Relaxed surfaces of SiC (P3m1)

Miller indices refer to the conventional cell with roughly a = 3.1 Å, c = 35.3 Å. A slab's termination, or an adsorbate's site, needn't be the most stable one. Unless it was free, the lattice is the bulk crystal's, which may come from another functional.

A (11-20) slab (70 C and 70 Si atoms), relaxed in RPBE:
140
Lattice="5.3882 0 0 0 35.6067 0 0 0 19.9418" pbc="T T F"
C 2.687 1.856 6.828
C 2.695 6.973 6.847
C 4.501 12.024 6.827
C 4.493 17.145 6.846
C 2.688 22.196 6.828
C 2.698 27.311 6.845
C 0.901 29.832 6.828
C 0.89 34.943 6.845
C 4.449 4.382 6.917
C 0.907 9.502 6.855
C 2.741 14.552 6.918
C 0.893 19.674 6.855
C 4.45 24.722 6.917
C 4.526 32.354 6.917
Si 2.486 0.106 7.107
Si 4.277 2.63 7.12
Si 2.87 5.21 7.093
Si 1.104 7.748 7.122
Si 4.698 10.272 7.101
Si 2.912 12.8 7.119
Si 4.319 15.382 7.093
Si 0.696 17.92 7.122
Si 2.49 20.444 7.102
Si 4.277 22.97 7.119
Si 2.872 25.551 7.094
Si 1.103 28.082 7.107
Si 4.699 30.603 7.12
Si 0.716 33.182 7.094
C 0.018 1.878 8.4
Si 1.805 2.522 8.351
C 1.783 4.426 8.395
Si 0.006 5.057 8.38
C 5.382 6.954 8.396
Si 3.605 7.61 8.362
C 3.589 9.505 8.395
Si 1.809 10.155 8.361
C 1.782 12.052 8.4
Si 5.383 12.693 8.35
C 0.017 14.598 8.395
Si 1.794 15.228 8.38
C 1.807 17.126 8.395
Si 3.584 17.782 8.362
C 3.599 19.677 8.395
Si 5.38 20.326 8.362
C 0.019 22.223 8.401
Si 1.805 22.865 8.351
C 1.783 24.77 8.395
Si 0.005 25.401 8.379
C 5.38 27.301 8.392
Si 3.6 27.955 8.359
C 3.57 29.853 8.4
Si 1.784 30.497 8.352
C 1.806 32.402 8.396
Si 3.583 33.033 8.379
C 3.597 34.932 8.393
Si 5.377 35.587 8.359
C 2.678 1.909 9.971
Si 4.487 2.534 9.971
C 4.519 4.448 9.971
Si 2.719 5.083 9.971
C 2.73 6.993 9.971
Si 0.928 7.627 9.971
C 0.934 9.541 9.971
Si 4.518 10.169 9.971
C 4.51 12.082 9.971
Si 2.701 12.708 9.971
C 2.67 14.621 9.971
Si 4.469 15.255 9.971
C 4.459 17.165 9.971
Si 0.873 17.798 9.971
C 0.867 19.712 9.971
Si 2.67 20.341 9.971
C 2.678 22.254 9.971
Si 4.487 22.881 9.971
C 4.518 24.795 9.971
Si 2.718 25.429 9.971
C 2.726 27.342 9.971
Si 0.92 27.97 9.971
C 0.911 29.884 9.971
Si 4.49 30.51 9.971
C 4.459 32.426 9.971
Si 0.871 33.061 9.971
C 0.862 34.974 9.971
Si 2.668 35.602 9.971
C 0.018 1.878 11.542
C 1.783 4.426 11.547
C 5.382 6.954 11.546
C 3.589 9.505 11.546
C 1.782 12.052 11.542
C 0.017 14.598 11.547
C 1.807 17.126 11.546
C 3.599 19.677 11.546
C 0.019 22.223 11.541
C 1.783 24.77 11.547
C 5.38 27.301 11.549
C 3.57 29.853 11.541
C 1.806 32.402 11.546
C 3.597 34.932 11.549
Si 1.805 2.522 11.591
Si 0.006 5.057 11.562
Si 3.605 7.61 11.579
Si 1.809 10.155 11.581
Si 5.383 12.693 11.592
Si 1.794 15.228 11.562
Si 3.584 17.782 11.579
Si 5.38 20.326 11.58
Si 1.805 22.865 11.591
Si 0.005 25.401 11.563
Si 3.6 27.955 11.582
Si 1.784 30.497 11.59
Si 3.583 33.033 11.563
Si 5.377 35.587 11.583
Si 2.486 0.106 12.835
Si 4.277 2.63 12.822
Si 2.87 5.21 12.849
Si 1.104 7.748 12.819
Si 4.698 10.272 12.841
Si 2.912 12.8 12.823
Si 4.319 15.382 12.849
Si 0.696 17.92 12.819
Si 2.49 20.444 12.84
Si 4.277 22.97 12.822
Si 2.872 25.551 12.848
Si 1.103 28.082 12.835
Si 4.699 30.603 12.822
Si 0.716 33.182 12.848
C 4.449 4.382 13.024
C 2.741 14.552 13.024
C 4.45 24.722 13.025
C 4.526 32.354 13.025
C 2.687 1.856 13.114
C 2.695 6.973 13.095
C 0.907 9.502 13.087
C 4.501 12.024 13.115
C 4.493 17.145 13.095
C 0.893 19.674 13.087
C 2.688 22.196 13.114
C 2.698 27.311 13.097
C 0.901 29.832 13.114
C 0.89 34.943 13.097

A (11-20) slab with H added as an adsorbate (70 C, 1 H and 70 Si atoms, net moment 0.4 μB), relaxed in RPBE with the first 84 atoms held:
141
Lattice="5.3882 0 0 0 35.6067 0 0 0 19.9418" pbc="T T F"
C 2.687 1.856 5.578
C 2.695 6.973 5.597
C 0.907 9.502 5.605
C 4.501 12.024 5.577
C 4.493 17.145 5.596
C 0.893 19.674 5.605
C 2.688 22.196 5.578
C 2.698 27.311 5.595
C 0.901 29.832 5.578
C 0.89 34.943 5.595
C 4.449 4.382 5.667
C 2.741 14.552 5.668
C 4.45 24.722 5.667
C 4.526 32.354 5.667
Si 2.87 5.21 5.843
Si 4.319 15.382 5.843
Si 2.872 25.551 5.844
Si 0.716 33.182 5.844
Si 2.486 0.106 5.857
Si 4.277 2.63 5.87
Si 1.104 7.748 5.872
Si 4.698 10.272 5.851
Si 2.912 12.8 5.869
Si 0.696 17.92 5.872
Si 2.49 20.444 5.852
Si 4.277 22.97 5.869
Si 1.103 28.082 5.857
Si 4.699 30.603 5.87
C 0.018 1.878 7.15
Si 1.805 2.522 7.101
C 1.783 4.426 7.145
Si 0.006 5.057 7.13
C 5.382 6.954 7.146
Si 3.605 7.61 7.112
C 3.589 9.505 7.145
Si 1.809 10.155 7.111
Si 5.383 12.693 7.1
C 0.017 14.598 7.145
Si 1.794 15.228 7.13
C 1.807 17.126 7.145
Si 3.584 17.782 7.112
C 3.599 19.677 7.145
Si 5.38 20.326 7.112
Si 1.805 22.865 7.101
C 1.783 24.77 7.145
Si 0.005 25.401 7.129
C 5.38 27.301 7.142
Si 3.6 27.955 7.109
Si 1.784 30.497 7.102
C 1.806 32.402 7.146
Si 3.583 33.033 7.129
C 3.597 34.932 7.143
Si 5.377 35.587 7.109
C 1.782 12.052 7.15
C 0.019 22.223 7.151
C 3.57 29.853 7.15
C 2.678 1.909 8.721
Si 4.487 2.534 8.721
C 4.519 4.448 8.721
Si 2.719 5.083 8.721
C 2.73 6.993 8.721
Si 0.928 7.627 8.721
C 0.934 9.541 8.721
Si 4.518 10.169 8.721
C 4.51 12.082 8.721
Si 2.701 12.708 8.721
C 2.67 14.621 8.721
Si 4.469 15.255 8.721
C 4.459 17.165 8.721
Si 0.873 17.798 8.721
C 0.867 19.712 8.721
Si 2.67 20.341 8.721
C 2.678 22.254 8.721
Si 4.487 22.881 8.721
C 4.518 24.795 8.721
Si 2.718 25.429 8.721
C 2.726 27.342 8.721
Si 0.92 27.97 8.721
C 0.911 29.884 8.721
Si 4.49 30.51 8.721
C 4.459 32.426 8.721
Si 0.871 33.061 8.721
C 0.862 34.974 8.721
Si 2.668 35.602 8.721
C 0.025 1.881 10.288
Si 1.811 2.526 10.34
C 1.794 4.436 10.294
Si 0.011 5.053 10.308
C 5.385 6.972 10.272
Si 3.589 7.589 10.332
C 3.596 9.498 10.285
Si 1.813 10.156 10.269
C 1.786 12.048 10.307
Si 5.378 12.694 10.343
C 0.022 14.599 10.299
Si 1.795 15.241 10.309
C 1.806 17.134 10.291
Si 3.585 17.787 10.328
C 3.6 19.681 10.295
Si 5.382 20.329 10.33
C 0.02 22.226 10.29
Si 1.806 22.867 10.341
C 1.783 24.771 10.296
Si 0.006 25.403 10.312
C 5.38 27.302 10.299
Si 3.6 27.956 10.332
C 3.57 29.855 10.292
Si 1.784 30.499 10.34
C 1.807 32.404 10.296
Si 3.584 33.036 10.312
C 3.598 34.936 10.299
Si 5.38 35.589 10.332
Si 2.489 0.114 11.585
Si 4.295 2.628 11.581
Si 2.897 5.199 11.607
Si 1.11 7.661 11.581
Si 4.639 10.304 11.588
Si 2.92 12.834 11.576
Si 4.318 15.403 11.592
Si 0.7 17.93 11.569
Si 2.492 20.451 11.589
Si 4.279 22.975 11.572
Si 2.873 25.554 11.597
Si 1.102 28.084 11.585
Si 4.699 30.606 11.572
Si 0.717 33.187 11.598
C 4.48 4.381 11.779
C 2.739 14.58 11.777
C 4.496 17.159 11.846
C 0.897 19.682 11.84
C 4.451 24.726 11.775
C 2.698 27.313 11.847
C 4.528 32.358 11.774
C 0.894 34.948 11.848
C 2.697 1.865 11.861
C 2.724 6.967 11.889
C 0.873 9.474 11.867
C 4.5 12.048 11.894
C 2.69 22.202 11.865
C 0.901 29.834 11.863
H 1.395 9.851 12.758

A (11-20) slab with H added as an adsorbate (70 C, 1 H and 70 Si atoms, net moment 1 μB), relaxed in RPBE with the first 84 atoms held:
141
Lattice="5.3882 0 0 0 35.6067 0 0 0 19.9418" pbc="T T F"
C 2.687 1.856 5.578
C 2.695 6.973 5.597
C 0.907 9.502 5.605
C 4.501 12.024 5.577
C 4.493 17.145 5.596
C 0.893 19.674 5.605
C 2.688 22.196 5.578
C 2.698 27.311 5.595
C 0.901 29.832 5.578
C 0.89 34.943 5.595
C 4.449 4.382 5.667
C 2.741 14.552 5.668
C 4.45 24.722 5.667
C 4.526 32.354 5.667
Si 2.87 5.21 5.843
Si 4.319 15.382 5.843
Si 2.872 25.551 5.844
Si 0.716 33.182 5.844
Si 2.486 0.106 5.857
Si 4.277 2.63 5.87
Si 1.104 7.748 5.872
Si 4.698 10.272 5.851
Si 2.912 12.8 5.869
Si 0.696 17.92 5.872
Si 2.49 20.444 5.852
Si 4.277 22.97 5.869
Si 1.103 28.082 5.857
Si 4.699 30.603 5.87
C 0.018 1.878 7.15
Si 1.805 2.522 7.101
C 1.783 4.426 7.145
Si 0.006 5.057 7.13
C 5.382 6.954 7.146
Si 3.605 7.61 7.112
C 3.589 9.505 7.145
Si 1.809 10.155 7.111
Si 5.383 12.693 7.1
C 0.017 14.598 7.145
Si 1.794 15.228 7.13
C 1.807 17.126 7.145
Si 3.584 17.782 7.112
C 3.599 19.677 7.145
Si 5.38 20.326 7.112
Si 1.805 22.865 7.101
C 1.783 24.77 7.145
Si 0.005 25.401 7.129
C 5.38 27.301 7.142
Si 3.6 27.955 7.109
Si 1.784 30.497 7.102
C 1.806 32.402 7.146
Si 3.583 33.033 7.129
C 3.597 34.932 7.143
Si 5.377 35.587 7.109
C 1.782 12.052 7.15
C 0.019 22.223 7.151
C 3.57 29.853 7.15
C 2.678 1.909 8.721
Si 4.487 2.534 8.721
C 4.519 4.448 8.721
Si 2.719 5.083 8.721
C 2.73 6.993 8.721
Si 0.928 7.627 8.721
C 0.934 9.541 8.721
Si 4.518 10.169 8.721
C 4.51 12.082 8.721
Si 2.701 12.708 8.721
C 2.67 14.621 8.721
Si 4.469 15.255 8.721
C 4.459 17.165 8.721
Si 0.873 17.798 8.721
C 0.867 19.712 8.721
Si 2.67 20.341 8.721
C 2.678 22.254 8.721
Si 4.487 22.881 8.721
C 4.518 24.795 8.721
Si 2.718 25.429 8.721
C 2.726 27.342 8.721
Si 0.92 27.97 8.721
C 0.911 29.884 8.721
Si 4.49 30.51 8.721
C 4.459 32.426 8.721
Si 0.871 33.061 8.721
C 0.862 34.974 8.721
Si 2.668 35.602 8.721
C 0.018 1.879 10.292
Si 1.805 2.524 10.341
C 1.783 4.429 10.297
Si 0.007 5.061 10.312
C 5.384 6.96 10.296
Si 3.605 7.615 10.328
C 3.591 9.511 10.291
Si 1.809 10.165 10.324
C 1.784 12.07 10.278
Si 5.375 12.671 10.338
C 0.002 14.583 10.289
Si 1.78 15.234 10.268
C 1.798 17.127 10.3
Si 3.584 17.779 10.33
C 3.599 19.675 10.298
Si 5.382 20.33 10.329
C 0.018 22.225 10.29
Si 1.806 22.867 10.34
C 1.783 24.771 10.296
Si 0.006 25.404 10.312
C 5.38 27.302 10.299
Si 3.6 27.956 10.332
C 3.57 29.853 10.291
Si 1.784 30.498 10.34
C 1.806 32.402 10.296
Si 3.583 33.034 10.312
C 3.597 34.933 10.299
Si 5.377 35.588 10.333
Si 2.487 0.109 11.585
Si 4.277 2.633 11.573
Si 2.871 5.217 11.598
Si 1.107 7.758 11.57
Si 4.699 10.281 11.589
Si 4.341 15.407 11.565
Si 0.694 17.939 11.575
Si 2.491 20.453 11.588
Si 4.279 22.976 11.573
Si 2.873 25.554 11.597
Si 1.102 28.083 11.585
Si 4.699 30.605 11.572
Si 0.717 33.184 11.598
C 4.448 4.384 11.773
C 2.698 6.979 11.846
C 0.911 9.514 11.834
C 4.479 12.038 11.842
Si 2.795 12.69 11.752
C 2.708 14.589 11.824
C 0.895 19.687 11.841
C 4.451 24.726 11.775
C 2.698 27.313 11.847
C 4.527 32.355 11.774
C 0.891 34.944 11.847
C 2.688 1.858 11.864
C 4.494 17.152 11.871
C 2.69 22.202 11.864
C 0.901 29.832 11.864
H 2.219 14.988 12.726

A (11-20) slab with H added as an adsorbate (70 C, 1 H and 70 Si atoms, net moment 1 μB), relaxed in RPBE with the first 84 atoms held:
141
Lattice="5.3882 0 0 0 35.6067 0 0 0 19.9418" pbc="T T F"
C 2.687 1.856 5.578
C 2.695 6.973 5.597
C 0.907 9.502 5.605
C 4.501 12.024 5.577
C 4.493 17.145 5.596
C 0.893 19.674 5.605
C 2.688 22.196 5.578
C 2.698 27.311 5.595
C 0.901 29.832 5.578
C 0.89 34.943 5.595
C 4.449 4.382 5.667
C 2.741 14.552 5.668
C 4.45 24.722 5.667
C 4.526 32.354 5.667
Si 2.87 5.21 5.843
Si 4.319 15.382 5.843
Si 2.872 25.551 5.844
Si 0.716 33.182 5.844
Si 2.486 0.106 5.857
Si 4.277 2.63 5.87
Si 1.104 7.748 5.872
Si 4.698 10.272 5.851
Si 2.912 12.8 5.869
Si 0.696 17.92 5.872
Si 2.49 20.444 5.852
Si 4.277 22.97 5.869
Si 1.103 28.082 5.857
Si 4.699 30.603 5.87
C 0.018 1.878 7.15
Si 1.805 2.522 7.101
C 1.783 4.426 7.145
Si 0.006 5.057 7.13
C 5.382 6.954 7.146
Si 3.605 7.61 7.112
C 3.589 9.505 7.145
Si 1.809 10.155 7.111
Si 5.383 12.693 7.1
C 0.017 14.598 7.145
Si 1.794 15.228 7.13
C 1.807 17.126 7.145
Si 3.584 17.782 7.112
C 3.599 19.677 7.145
Si 5.38 20.326 7.112
Si 1.805 22.865 7.101
C 1.783 24.77 7.145
Si 0.005 25.401 7.129
C 5.38 27.301 7.142
Si 3.6 27.955 7.109
Si 1.784 30.497 7.102
C 1.806 32.402 7.146
Si 3.583 33.033 7.129
C 3.597 34.932 7.143
Si 5.377 35.587 7.109
C 1.782 12.052 7.15
C 0.019 22.223 7.151
C 3.57 29.853 7.15
C 2.678 1.909 8.721
Si 4.487 2.534 8.721
C 4.519 4.448 8.721
Si 2.719 5.083 8.721
C 2.73 6.993 8.721
Si 0.928 7.627 8.721
C 0.934 9.541 8.721
Si 4.518 10.169 8.721
C 4.51 12.082 8.721
Si 2.701 12.708 8.721
C 2.67 14.621 8.721
Si 4.469 15.255 8.721
C 4.459 17.165 8.721
Si 0.873 17.798 8.721
C 0.867 19.712 8.721
Si 2.67 20.341 8.721
C 2.678 22.254 8.721
Si 4.487 22.881 8.721
C 4.518 24.795 8.721
Si 2.718 25.429 8.721
C 2.726 27.342 8.721
Si 0.92 27.97 8.721
C 0.911 29.884 8.721
Si 4.49 30.51 8.721
C 4.459 32.426 8.721
Si 0.871 33.061 8.721
C 0.862 34.974 8.721
Si 2.668 35.602 8.721
C 0.019 1.88 10.292
Si 1.806 2.523 10.34
C 1.783 4.427 10.296
Si 0.006 5.058 10.312
C 5.382 6.955 10.296
Si 3.605 7.611 10.329
C 3.589 9.505 10.296
Si 1.809 10.155 10.331
C 1.781 12.052 10.291
Si 5.383 12.693 10.342
C 0.017 14.597 10.297
Si 1.794 15.228 10.312
C 1.807 17.125 10.295
Si 3.584 17.781 10.328
C 3.603 19.672 10.289
Si 5.38 20.334 10.325
C 0.025 22.222 10.279
Si 1.8 22.896 10.333
C 1.795 24.795 10.276
Si 0.01 25.392 10.316
C 5.376 27.306 10.291
Si 3.602 27.954 10.314
C 3.572 29.856 10.29
Si 1.789 30.503 10.336
C 1.806 32.406 10.295
Si 3.583 33.039 10.31
C 3.597 34.936 10.298
Si 5.378 35.59 10.332
Si 2.488 0.11 11.586
Si 4.278 2.632 11.573
Si 2.87 5.212 11.599
Si 1.104 7.748 11.57
Si 4.698 10.272 11.591
Si 2.911 12.8 11.573
Si 4.318 15.383 11.599
Si 0.695 17.92 11.568
Si 2.495 20.443 11.577
Si 4.313 22.979 11.59
Si 1.08 28.093 11.579
Si 4.698 30.617 11.566
Si 0.718 33.189 11.598
C 4.418 24.728 11.723
C 4.449 4.383 11.774
C 2.695 6.973 11.845
C 0.906 9.502 11.837
C 2.741 14.551 11.773
C 4.493 17.144 11.845
C 0.898 19.673 11.825
C 2.71 22.189 11.822
C 2.657 27.282 11.759
C 4.525 32.366 11.774
C 0.892 34.948 11.847
C 2.689 1.859 11.865
C 4.5 12.024 11.864
Si 2.717 25.422 11.88
C 0.9 29.846 11.86
H 1.983 24.981 13.102
